Relaxed structures: Fm-3m Au(111) on Pnna BiNbO4(010)

4 cells of Au(111) on 1 of BiNbO4(010), with [1-21] along [001]; the film is strained by −1.1% and −2.3% in the plane and +2.3% along its normal. The learned potential PET-MAD placed the film on the substrate, for up to three pairs of terminations. DFT then relaxed up to 6 Å on each side of the interface, with the rest of the substrate held and the rest of the film rigid, and the same atoms of each slab alone.

The interface (20 Au, 8 Bi, 8 Nb and 32 O atoms), relaxed in r2SCAN+rVV10:
68
Lattice="4.9798 0 0 0 5.6805 0 0 0 48" pbc="T T F"
Bi 3.579 4.158 6.641
O 4.368 2.336 7.216
O 0.292 5.044 7.361
O 2.464 0.698 8.419
O 2.586 3.715 8.436
Nb 3.707 1.892 8.985
Nb 1.115 4.854 9.1
O 0.068 3.488 9.74
O 4.965 0.695 9.768
O 2.889 2.359 10.755
O 2.036 5.189 10.856
Bi 1.369 1.42 11.95
Bi 3.611 4.26 11.95
O 2.907 0.469 13.104
O 2.073 3.31 13.104
O 0.025 2.041 14.198
O 4.955 4.881 14.198
Nb 3.735 0.859 14.868
Nb 1.245 3.699 14.868
O 2.465 2.041 15.538
O 2.515 4.881 15.538
O 4.563 0.469 16.632
O 0.417 3.31 16.632
Bi 1.121 1.42 17.786
Bi 3.859 4.26 17.786
O 4.563 2.371 18.94
O 0.417 5.211 18.94
O 2.465 0.799 20.034
O 2.515 3.639 20.034
Nb 3.735 1.981 20.704
Nb 1.245 4.821 20.704
O 0.025 0.799 21.374
O 4.955 3.639 21.374
O 2.907 2.371 22.468
O 2.073 5.211 22.468
Bi 1.369 1.42 23.622
Bi 3.611 4.26 23.622
O 2.951 0.486 24.729
O 2.074 3.347 24.829
O 0.148 1.907 25.888
O 4.763 4.667 25.922
Nb 3.88 0.704 26.489
Nb 1.249 3.655 26.649
O 2.588 2.05 27.11
O 2.237 5.129 27.257
O 4.584 0.444 28.272
O 0.652 3.093 28.358
Bi 1.498 1.152 28.784
Au 4.825 3.879 31.431
Au 2.336 2.483 31.546
Au 2.328 5.286 31.534
Au 4.791 1.039 31.56
Au 1.53 1.047 33.974
Au 4.018 2.473 33.964
Au 1.514 3.89 33.962
Au 4.016 5.301 33.959
Au 3.215 1.048 36.361
Au 0.725 2.468 36.361
Au 3.215 3.888 36.361
Au 0.725 5.308 36.361
Au 4.875 1.042 38.795
Au 2.385 2.462 38.795
Au 4.875 3.882 38.795
Au 2.385 5.303 38.795
Au 1.555 1.043 41.29
Au 4.045 2.463 41.29
Au 1.555 3.883 41.29
Au 4.045 5.303 41.29

The slab of Pnna BiNbO4(010) alone (8 Bi, 8 Nb and 32 O atoms), relaxed in r2SCAN+rVV10:
48
Lattice="4.9798 0 0 0 5.6805 0 0 0 35.84" pbc="T T F"
Bi 3.579 4.158 6.83
O 4.368 2.336 7.405
O 0.292 5.044 7.549
O 2.464 0.698 8.608
O 2.586 3.715 8.625
Nb 3.707 1.892 9.174
Nb 1.115 4.854 9.289
O 0.068 3.488 9.929
O 4.965 0.695 9.957
O 2.889 2.359 10.944
O 2.036 5.189 11.045
Bi 1.369 1.42 12.139
Bi 3.611 4.26 12.139
O 2.907 0.469 13.293
O 2.073 3.31 13.293
O 0.025 2.041 14.387
O 4.955 4.881 14.387
Nb 3.735 0.859 15.057
Nb 1.245 3.699 15.057
O 2.465 2.041 15.727
O 2.515 4.881 15.727
O 4.563 0.469 16.821
O 0.417 3.31 16.821
Bi 1.121 1.42 17.975
Bi 3.859 4.26 17.975
O 4.563 2.371 19.129
O 0.417 5.211 19.129
O 2.465 0.799 20.223
O 2.515 3.639 20.223
Nb 3.735 1.981 20.893
Nb 1.245 4.821 20.893
O 0.025 0.799 21.563
O 4.955 3.639 21.563
O 2.907 2.371 22.657
O 2.073 5.211 22.657
Bi 1.369 1.42 23.811
Bi 3.611 4.26 23.811
O 2.932 0.474 24.925
O 2.094 3.336 25.033
O 0.105 1.958 26.051
O 4.793 4.708 26.091
Nb 3.887 0.718 26.667
Nb 1.256 3.671 26.841
O 2.555 2.028 27.316
O 2.245 5.139 27.482
O 4.623 0.469 28.431
O 0.655 3.094 28.527
Bi 1.51 1.164 28.983

The strained slab of Fm-3m Au(111) alone (20 Au atoms), relaxed in r2SCAN+rVV10:
20
Lattice="4.9798 0 0 0 5.6805 0 0 0 23.04" pbc="T T F"
Au 4.841 1.074 6.685
Au 2.352 2.494 6.685
Au 4.842 3.915 6.685
Au 2.352 5.335 6.685
Au 1.528 1.066 9.132
Au 4.018 2.486 9.132
Au 1.528 3.906 9.132
Au 4.018 5.327 9.132
Au 3.199 1.058 11.523
Au 0.71 2.478 11.523
Au 3.199 3.899 11.523
Au 0.71 5.319 11.523
Au 4.859 1.052 13.957
Au 2.369 2.473 13.957
Au 4.859 3.893 13.957
Au 2.369 5.313 13.957
Au 1.54 1.053 16.452
Au 4.03 2.473 16.452
Au 1.54 3.893 16.452
Au 4.03 5.314 16.452
